Relaxed structures from a DFT study of interstitial H in amorphous InGaZnO4 (cooled at 270 K/ps)

They can include metastable forms and reference structures, such as a clean host or a free molecule. Learned potentials proposed many of the starting structures, and made any amorphous part.

A periodic cell (Ga24HIn24O96Zn24, charge -1), relaxed in r2SCAN:
169
Lattice="13.0612 0 0 0 13.0612 0 0 0 13.0612" pbc="T T T"
In 2.144 12.175 0.053
Ga 1.275 2.563 0.243
O 2.179 4.242 0.175
O 9.504 6.013 0.257
O 10.666 13.026 0.373
In 7.566 7.024 0.537
O 12.555 1.864 0.554
Ga 6.553 3.943 0.553
O 10.691 10.081 0.566
O 3.573 10.842 0.681
Ga 11.74 11.547 0.67
O 8.486 8.879 0.869
In 11.428 6.084 1.04
O 5.753 8.405 1.119
O 7.742 12.084 1.253
In 6.895 10.179 1.683
O 7.901 3.874 1.819
O 5.178 4.01 1.76
O 11.738 7.911 1.845
Ga 11.51 0.994 1.896
In 5.664 13.055 1.98
O 1.696 2.661 2.13
O 2.085 12.646 2.082
In 3.179 4.35 2.181
O 11.394 4.409 2.191
In 9.974 9.085 2.345
O 3.387 8.327 2.423
O 12.073 12.253 2.399
Zn 9.641 3.592 2.542
O 4.31 1.414 2.638
O 9.813 1.54 2.573
O 6.95 6.685 2.631
O 1.064 10.084 2.58
Ga 5.146 7.566 2.726
In 3.34 10.419 2.739
O 5.352 11.151 2.718
Zn 8.594 13.039 2.653
Ga 2.538 1.194 2.826
O 1.444 5.373 2.764
Zn 6.646 4.816 3.014
Ga 12.905 8.815 2.951
In 0.089 3.798 3.128
O 4.259 6.056 3.429
O 8.211 10.023 3.377
O 6.935 0.689 3.518
O 12.304 1.82 3.467
In 0.819 11.91 3.59
In 2.348 6.998 3.842
O 11.457 9.711 3.851
O 9.481 7.753 4.016
Zn 4.937 2.524 4.121
Zn 7.612 8.039 4.088
O 0.435 7.623 4.167
O 5.745 8.588 4.158
O 1.727 0.829 4.449
O 3.328 3.618 4.366
O 9.399 12.492 4.397
Zn 11.072 11.559 4.456
O 9.681 3.622 4.646
O 2.704 11.237 4.589
O 6.229 3.998 4.706
In 9.806 1.478 4.756
Ga 13.047 1.476 5.21
Ga 10.476 8.689 5.228
O 12.619 12.545 5.171
Ga 6.584 0.596 5.328
O 0.072 3.564 5.258
In 8.116 10.873 5.315
In 4.616 5.255 5.411
O 4.848 1.153 5.549
Zn 7.961 3.731 5.605
O 2.481 5.843 5.745
O 3.02 8.375 5.674
Zn 11.232 3.811 5.934
O 7.999 1.692 5.952
Zn 0.089 7.955 5.978
Ga 5.329 8.695 5.957
O 10.062 10.342 5.998
In 3.048 0.279 6.1
In 2.06 3.784 6.114
O 11.327 1.721 6.2
Ga 2.609 10.17 6.156
O 11.318 7.579 6.323
O 7.293 9.076 6.28
O 6.819 12.117 6.295
O 0.643 9.827 6.438
O 5.407 6.907 6.498
O 4.506 10.18 6.713
O 1.538 1.729 6.77
Zn 0.062 11.679 6.829
Ga 2.53 7.178 7.042
O 2.011 11.802 7.093
O 4.145 4.094 7.157
O 7.744 4.485 7.354
O 10.706 4.707 7.556
O 0.818 7.33 7.671
Zn 5.516 11.514 7.69
Zn 7.982 1.347 7.923
Zn 5.984 3.907 7.866
Zn 10.797 6.715 7.904
Zn 10.49 10.867 7.904
Ga 7.947 8.717 7.996
O 11.861 12.286 8.144
O 4.074 12.933 8.078
O 1.393 4.139 8.175
In 10.993 1.198 8.302
O 6.272 2.063 8.357
O 9.008 7.275 8.39
H 11.578 9.525 8.402
O 9.199 12.999 8.446
Ga 9.128 4.348 8.546
Zn 5.481 6.774 8.453
Ga 1.25 2.174 8.594
O 3.485 6.787 8.556
In 0.315 9.208 8.57
O 8.842 10.185 8.61
Zn 12.52 4.512 8.731
O 12.493 2.568 8.76
Ga 4.7 1.395 8.884
O 9.344 2.532 8.932
O 2.438 9.485 8.925
O 6.415 8.377 9.035
In 3.252 4.677 9.13
In 2.434 11.658 9.154
O 3.183 2.483 9.372
O 5.434 5.035 9.447
O 6.173 11.539 9.524
O 1.358 0.549 9.568
O 11.704 6.056 9.555
In 8.21 11.752 9.819
O 0.509 10.978 10.033
Zn 12.689 12.677 10.032
O 8.624 5.083 10.247
Zn 8.969 7.1 10.303
In 2.722 7.808 10.289
O 0.179 8.385 10.589
O 4.971 0.942 10.658
O 11.374 0.862 10.669
Zn 9.396 1.726 10.75
O 2.135 5.748 10.652
Zn 2.822 1.159 10.886
Zn 6.666 4.819 10.859
Ga 6.216 8.689 10.856
Ga 11.998 7.118 10.998
O 3.075 12.002 11.125
O 8.025 0.468 11.286
O 4.623 7.817 11.254
O 10.428 8.006 11.356
In 5.129 11.885 11.35
Ga 0.744 9.897 11.543
O 9.012 10.916 11.55
O 0.392 3.241 11.6
O 7.802 8.037 11.557
Ga 6.41 1.314 11.778
Ga 11.902 2.206 11.875
O 10.247 2.997 11.93
Ga 1.108 4.978 11.937
O 6.777 3.047 12.012
Zn 9.458 4.671 12.009
O 2.238 8.963 12.027
O 5.849 10.103 12.034
Ga 9.452 9.304 12.289
O 12.671 6.039 12.386
O 6.586 5.522 12.647
O 2.25 1.151 12.678
O 0.257 11.219 12.769
Zn 8.943 12.411 12.8
O 5.61 0.177 12.984
In 4.114 9.008 12.968

A periodic cell (Ga24HIn24O96Zn24, charge -1), relaxed in HSE06:
169
Lattice="13.0612 0 0 0 13.0612 0 0 0 13.0612" pbc="T T T"
In 2.137 12.183 0.053
Ga 1.269 2.566 0.246
O 2.159 4.249 0.191
O 9.502 6.002 0.259
O 10.67 13.009 0.381
In 7.568 7.029 0.536
O 12.549 1.869 0.553
Ga 6.545 3.95 0.563
O 10.689 10.073 0.577
O 3.522 10.824 0.686
Ga 11.747 11.534 0.674
O 8.482 8.876 0.879
In 11.418 6.08 1.03
O 5.735 8.441 1.127
O 7.746 12.059 1.268
O 5.155 4.023 1.749
In 6.9 10.175 1.733
O 7.885 3.875 1.833
Ga 11.512 0.986 1.89
O 11.729 7.891 1.853
In 5.648 13.048 1.978
O 1.7 2.667 2.131
O 2.059 12.668 2.071
In 3.17 4.353 2.187
O 11.398 4.425 2.199
In 9.974 9.065 2.343
O 12.072 12.248 2.399
O 3.375 8.316 2.462
O 4.305 1.405 2.642
O 9.823 1.532 2.589
Zn 9.637 3.59 2.551
O 6.933 6.694 2.612
O 1.038 10.087 2.557
Ga 5.135 7.577 2.729
In 3.325 10.393 2.729
O 5.326 11.15 2.69
Zn 8.586 13.04 2.659
Ga 2.531 1.197 2.831
O 1.451 5.366 2.785
Ga 12.9 8.809 2.941
Zn 6.612 4.825 3.007
In 0.089 3.802 3.122
O 12.326 1.823 3.439
O 4.262 6.06 3.441
O 8.22 10.012 3.395
O 6.92 0.671 3.508
In 0.827 11.903 3.574
O 11.446 9.7 3.838
In 2.348 6.989 3.855
O 9.481 7.745 4.01
Zn 4.917 2.521 4.135
Zn 7.612 8.019 4.082
O 0.454 7.647 4.168
O 5.753 8.587 4.161
O 3.321 3.624 4.377
Zn 11.076 11.56 4.425
O 9.399 12.49 4.404
O 1.736 0.824 4.459
O 2.684 11.203 4.559
O 9.672 3.604 4.654
O 6.217 4.01 4.707
In 9.788 1.469 4.764
O 12.631 12.537 5.149
Ga 13.042 1.472 5.172
O 0.075 3.55 5.245
Ga 10.477 8.682 5.215
Ga 6.582 0.577 5.315
In 8.133 10.859 5.325
In 4.608 5.259 5.414
O 4.848 1.131 5.544
Zn 7.945 3.725 5.605
O 3.015 8.374 5.688
O 2.478 5.844 5.75
O 7.987 1.679 5.945
Zn 11.228 3.801 5.93
Zn 0.095 7.982 5.981
Ga 5.338 8.698 5.956
O 10.067 10.328 5.99
In 3.047 0.313 6.127
In 2.052 3.795 6.113
Ga 2.618 10.174 6.141
O 11.326 1.706 6.178
O 11.325 7.587 6.313
O 7.298 9.075 6.288
O 6.825 12.1 6.27
O 5.395 6.91 6.494
O 0.664 9.839 6.47
O 4.51 10.178 6.707
O 1.569 1.752 6.771
Zn 0.083 11.697 6.818
Ga 2.534 7.179 7.046
O 2.039 11.811 7.085
O 4.143 4.112 7.156
O 7.745 4.474 7.358
O 10.708 4.711 7.553
O 0.827 7.345 7.67
Zn 5.521 11.523 7.679
Zn 7.986 1.37 7.926
Zn 5.98 3.907 7.88
Zn 10.799 6.721 7.896
Zn 10.519 10.83 7.897
Ga 7.952 8.726 8.002
O 11.861 12.289 8.131
O 4.078 12.942 8.093
O 1.399 4.139 8.177
In 10.999 1.196 8.286
O 6.265 2.064 8.361
Zn 5.472 6.777 8.447
O 9.019 7.295 8.398
H 11.609 9.498 8.405
Ga 9.132 4.351 8.544
O 9.2 13.032 8.486
Ga 1.26 2.18 8.585
O 3.478 6.784 8.562
In 0.349 9.206 8.583
O 8.847 10.201 8.599
O 12.5 2.557 8.731
Zn 12.516 4.507 8.732
Ga 4.704 1.398 8.903
O 9.365 2.541 8.92
O 6.425 8.371 9.038
O 2.452 9.487 8.966
In 3.251 4.679 9.128
In 2.438 11.658 9.153
O 3.192 2.492 9.379
O 5.426 5.038 9.451
O 6.199 11.587 9.511
O 1.371 0.555 9.551
O 11.709 6.063 9.556
In 8.226 11.753 9.82
O 0.525 10.985 10.029
Zn 12.701 12.687 10.01
O 8.618 5.084 10.241
Zn 8.967 7.102 10.309
In 2.743 7.795 10.301
O 0.158 8.405 10.598
O 11.394 0.874 10.667
O 4.98 0.955 10.676
Zn 9.421 1.706 10.731
O 2.143 5.744 10.658
Zn 2.819 1.16 10.885
Zn 6.651 4.814 10.87
Ga 6.211 8.67 10.853
Ga 11.994 7.125 10.998
O 3.084 12.011 11.12
O 8.034 0.474 11.303
O 4.628 7.795 11.267
In 5.135 11.905 11.318
O 10.421 8 11.372
Ga 0.761 9.901 11.537
O 9.008 10.908 11.548
O 0.383 3.256 11.612
O 7.793 8.037 11.566
Ga 6.423 1.309 11.796
Ga 11.901 2.215 11.879
O 10.246 2.993 11.922
Ga 1.107 4.987 11.944
O 6.752 3.046 12.034
Zn 9.446 4.662 12.002
O 2.245 8.95 12.016
O 5.801 10.105 11.971
Ga 9.453 9.304 12.299
O 12.667 6.048 12.388
O 2.228 1.15 12.67
O 6.601 5.523 12.657
O 0.261 11.217 12.763
Zn 8.938 12.396 12.809
In 4.125 9.035 12.94
O 5.628 0.156 12.985

A periodic cell (Ga24HIn24O96Zn24, charge -1), relaxed in r2SCAN:
169
Lattice="13.0612 0 0 0 13.0612 0 0 0 13.0612" pbc="T T T"
O 2.167 4.307 0.143
Ga 1.282 2.616 0.204
O 10.688 0.032 0.362
O 9.601 6.036 0.358
O 6.774 1.891 0.489
In 7.617 6.873 0.509
O 12.575 1.914 0.555
O 10.788 10.134 0.569
O 3.412 10.719 0.606
Ga 11.787 11.644 0.649
O 8.498 8.867 0.739
Ga 6.732 3.627 0.905
In 11.514 6.128 1.103
O 5.673 8.478 1.096
O 7.808 12.146 1.179
In 6.885 10.262 1.5
In 5.814 0.242 1.729
O 5.222 4.298 1.743
O 11.814 7.993 1.829
Ga 11.542 1.077 1.904
O 2.22 12.684 2.038
O 1.744 2.711 2.087
O 7.973 4.048 2.197
In 3.21 4.434 2.156
O 11.489 4.462 2.253
In 9.985 9.1 2.288
O 12.122 12.332 2.374
O 4.384 1.578 2.538
O 6.925 6.8 2.539
O 5.39 11.338 2.5
Zn 8.625 0.112 2.554
O 9.872 1.64 2.578
O 3.366 8.454 2.591
Zn 9.745 3.719 2.678
Ga 5.108 7.693 2.738
O 1.106 10.155 2.737
In 3.428 10.569 2.675
Ga 2.637 1.26 2.769
O 1.475 5.45 2.764
Ga 12.907 8.895 3.014
Zn 6.567 5.012 3.126
In 0.176 3.823 3.152
O 8.189 10.039 3.224
O 6.975 0.766 3.444
O 12.372 1.854 3.476
O 4.261 6.173 3.479
In 0.866 12.041 3.528
O 11.426 9.766 3.842
In 2.297 7.088 3.892
Zn 7.664 8.087 3.899
O 9.513 7.809 3.954
Zn 4.929 2.59 4.12
O 5.829 8.653 4.182
O 3.309 3.681 4.348
O 0.365 7.694 4.261
O 9.428 12.538 4.296
O 1.765 0.869 4.367
Zn 11.1 11.616 4.393
O 2.924 11.396 4.59
O 9.733 3.658 4.733
In 9.811 1.509 4.752
O 6.196 4.055 4.758
In 8.097 10.927 5.118
Ga 6.568 0.651 5.22
Ga 0.01 1.5 5.23
Ga 10.45 8.737 5.246
O 12.672 12.557 5.155
O 0.103 3.596 5.277
In 4.585 5.317 5.421
O 4.819 1.159 5.475
Zn 7.96 3.755 5.585
O 2.657 8.505 5.743
O 2.478 5.915 5.766
O 7.996 1.708 5.897
O 9.973 10.414 5.916
In 3.026 0.224 6.003
Zn 11.277 3.834 5.965
Ga 5.666 8.671 6.013
In 2.077 3.815 6.103
Zn 12.994 8.034 6.066
Ga 2.98 10.248 6.055
O 6.808 12.135 6.133
O 11.348 1.721 6.194
O 11.16 7.443 6.246
O 7.463 9.135 6.337
O 5.457 6.918 6.499
O 1.514 1.672 6.717
O 4.702 10.089 6.709
Zn 13.042 11.66 6.822
O 12.537 9.813 6.959
O 1.949 11.536 6.995
O 4.135 4.112 7.132
Ga 2.448 7.231 7.082
O 7.74 4.457 7.36
O 10.726 4.659 7.612
Zn 5.609 11.579 7.577
O 0.737 7.361 7.713
Zn 10.32 11.197 7.696
Zn 5.977 3.861 7.833
Zn 7.96 1.295 7.852
Zn 10.762 6.671 7.908
O 4.008 12.861 7.964
O 6.205 1.971 8.141
O 1.396 4.14 8.127
Ga 8.058 8.75 8.072
O 11.848 12.366 8.174
In 10.998 1.252 8.303
O 9.198 12.924 8.296
Zn 5.522 6.723 8.441
Ga 1.258 2.16 8.543
Ga 9.128 4.291 8.546
O 3.499 6.775 8.511
O 9.004 7.24 8.45
In 0.323 9.197 8.702
O 9.05 10.139 8.715
Ga 4.671 1.341 8.794
O 12.522 2.583 8.767
Zn 12.544 4.528 8.766
O 9.303 2.454 8.899
O 2.435 9.435 8.945
O 6.44 8.363 9.002
In 3.256 4.66 9.093
In 2.38 11.63 9.086
O 3.163 2.459 9.27
O 5.437 5.005 9.443
O 6.269 11.584 9.366
O 1.367 0.518 9.5
O 11.732 6.092 9.555
In 8.276 11.747 9.816
O 0.479 10.991 10.02
Zn 12.68 12.72 10.03
O 8.654 4.963 10.232
Zn 8.877 6.957 10.344
In 2.725 7.741 10.258
O 4.917 0.906 10.564
O 2.064 5.726 10.567
O 12.924 8.559 10.643
O 11.356 0.904 10.671
Zn 2.865 1.133 10.817
Zn 9.342 1.767 10.762
Zn 6.71 4.559 10.795
Ga 6.141 8.476 10.827
H 6.617 2.813 11.05
Ga 11.878 7.12 11.036
O 3.053 11.925 11.038
In 5.127 11.785 11.109
O 8.006 0.448 11.214
O 4.542 7.64 11.276
O 10.273 7.971 11.375
O 0.334 3.293 11.598
O 7.494 7.519 11.563
Ga 0.722 9.937 11.575
O 9.026 10.93 11.572
Ga 6.352 1.29 11.838
O 5.786 9.978 11.845
Ga 11.849 2.244 11.902
Ga 1.068 5.017 11.911
O 10.173 2.991 11.984
O 2.14 8.855 11.965
Zn 9.238 4.605 12.205
Ga 9.616 9.397 12.333
O 12.675 6.109 12.395
O 2.247 1.207 12.596
O 7.193 4.884 12.656
Zn 8.963 12.526 12.738
O 0.304 11.302 12.766
O 5.47 12.919 12.771
In 4.068 8.983 12.876
In 2.236 12.245 13.046

A periodic cell (Ga24HIn24O96Zn24, charge -1), relaxed in HSE06:
169
Lattice="13.0612 0 0 0 13.0612 0 0 0 13.0612" pbc="T T T"
Ga 1.278 2.62 0.206
O 2.155 4.312 0.154
O 9.621 6.013 0.347
O 10.689 0.02 0.372
O 6.739 1.899 0.488
In 7.665 6.851 0.501
O 12.571 1.916 0.557
O 10.781 10.13 0.583
O 3.357 10.716 0.613
Ga 11.786 11.636 0.658
O 8.5 8.856 0.76
Ga 6.721 3.633 0.898
In 11.522 6.129 1.095
O 5.621 8.573 1.13
O 7.816 12.127 1.204
In 6.88 10.274 1.569
In 5.802 0.247 1.722
O 5.198 4.294 1.72
O 11.808 7.98 1.842
Ga 11.544 1.074 1.905
O 2.192 12.699 2.028
O 1.747 2.72 2.086
O 7.963 4.068 2.183
In 3.201 4.44 2.155
O 11.495 4.482 2.263
In 9.987 9.091 2.291
O 12.12 12.333 2.378
O 4.375 1.566 2.544
O 6.899 6.813 2.484
O 5.36 11.363 2.493
Zn 8.619 0.116 2.571
O 9.883 1.637 2.597
Zn 9.737 3.722 2.686
Ga 5.087 7.72 2.74
O 3.347 8.472 2.665
O 1.081 10.168 2.736
In 3.415 10.571 2.672
Ga 2.628 1.262 2.764
O 1.482 5.446 2.781
Ga 12.901 8.895 3.017
In 0.176 3.828 3.149
Zn 6.527 5.023 3.091
O 8.197 10.035 3.25
O 6.962 0.761 3.435
O 12.395 1.858 3.461
O 4.266 6.179 3.473
In 0.866 12.047 3.522
O 11.412 9.759 3.838
In 2.292 7.082 3.907
O 9.511 7.803 3.947
Zn 7.663 8.06 3.868
Zn 4.911 2.586 4.131
O 5.846 8.638 4.185
O 0.377 7.714 4.269
O 9.43 12.539 4.314
O 1.771 0.861 4.366
O 3.306 3.691 4.353
Zn 11.106 11.618 4.38
O 2.917 11.393 4.587
O 9.722 3.646 4.736
O 6.186 4.074 4.74
In 9.8 1.506 4.762
In 8.115 10.915 5.138
O 12.683 12.552 5.149
Ga 6.564 0.632 5.207
Ga 0.015 1.501 5.212
Ga 10.443 8.731 5.238
O 0.109 3.594 5.266
In 4.581 5.322 5.413
O 4.818 1.139 5.471
Zn 7.941 3.75 5.577
O 2.483 5.921 5.767
O 2.646 8.511 5.769
O 7.985 1.697 5.888
O 9.978 10.403 5.923
In 3.025 0.224 6.003
Zn 11.274 3.831 5.955
Ga 5.677 8.671 6.01
Ga 2.989 10.25 6.049
In 2.076 3.824 6.095
Zn 12.997 8.051 6.079
O 6.812 12.121 6.114
O 11.349 1.717 6.176
O 11.165 7.458 6.245
O 7.465 9.134 6.352
O 5.443 6.921 6.49
O 1.528 1.679 6.701
O 4.709 10.087 6.698
Zn 13.054 11.661 6.821
O 12.552 9.82 6.994
O 1.968 11.536 7.002
O 4.135 4.128 7.122
Ga 2.451 7.229 7.089
O 7.74 4.439 7.361
O 10.727 4.659 7.608
Zn 5.612 11.58 7.572
O 0.747 7.369 7.72
Zn 10.322 11.194 7.707
Zn 7.966 1.299 7.848
Zn 5.971 3.846 7.837
Zn 10.76 6.67 7.901
O 4.01 12.863 7.969
O 6.203 1.96 8.149
O 1.408 4.134 8.117
Ga 8.056 8.751 8.082
O 11.848 12.38 8.164
In 11.009 1.255 8.287
O 9.203 12.928 8.318
Zn 5.513 6.714 8.427
Ga 1.272 2.157 8.524
Ga 9.13 4.285 8.539
O 3.494 6.769 8.519
O 9.015 7.255 8.46
O 12.536 2.575 8.745
In 0.355 9.194 8.712
O 9.035 10.149 8.717
Ga 4.674 1.333 8.808
Zn 12.546 4.522 8.764
O 9.325 2.451 8.884
O 6.447 8.338 9.012
O 2.447 9.433 8.983
In 3.257 4.655 9.083
In 2.386 11.629 9.092
O 3.169 2.462 9.264
O 5.429 4.995 9.438
O 6.281 11.629 9.363
O 1.383 0.521 9.483
O 11.739 6.094 9.557
In 8.279 11.747 9.825
O 0.497 10.997 10.018
Zn 12.695 12.73 10.008
O 8.655 4.963 10.22
Zn 8.879 6.959 10.349
In 2.744 7.724 10.272
O 4.918 0.924 10.583
O 2.075 5.716 10.569
O 12.899 8.583 10.64
O 11.379 0.913 10.669
Zn 9.371 1.748 10.747
Zn 2.862 1.137 10.817
Zn 6.709 4.548 10.789
Ga 6.128 8.446 10.829
H 6.663 2.794 11.036
Ga 11.881 7.127 11.032
O 3.059 11.942 11.037
In 5.127 11.804 11.091
O 8.029 0.442 11.222
O 4.539 7.616 11.306
O 10.274 7.964 11.395
O 0.328 3.306 11.614
O 7.497 7.526 11.579
Ga 0.727 9.938 11.566
O 9.019 10.913 11.573
Ga 6.377 1.275 11.839
O 5.726 9.972 11.771
Ga 11.853 2.246 11.907
Ga 1.073 5.023 11.916
O 10.179 2.982 11.977
O 2.141 8.852 11.951
Zn 9.236 4.587 12.186
Ga 9.61 9.39 12.349
O 12.683 6.123 12.395
O 2.226 1.203 12.592
O 7.196 4.88 12.65
In 4.071 9.026 12.846
O 0.295 11.295 12.76
Zn 8.959 12.498 12.752
O 5.528 12.887 12.761
In 2.211 12.249 13.045
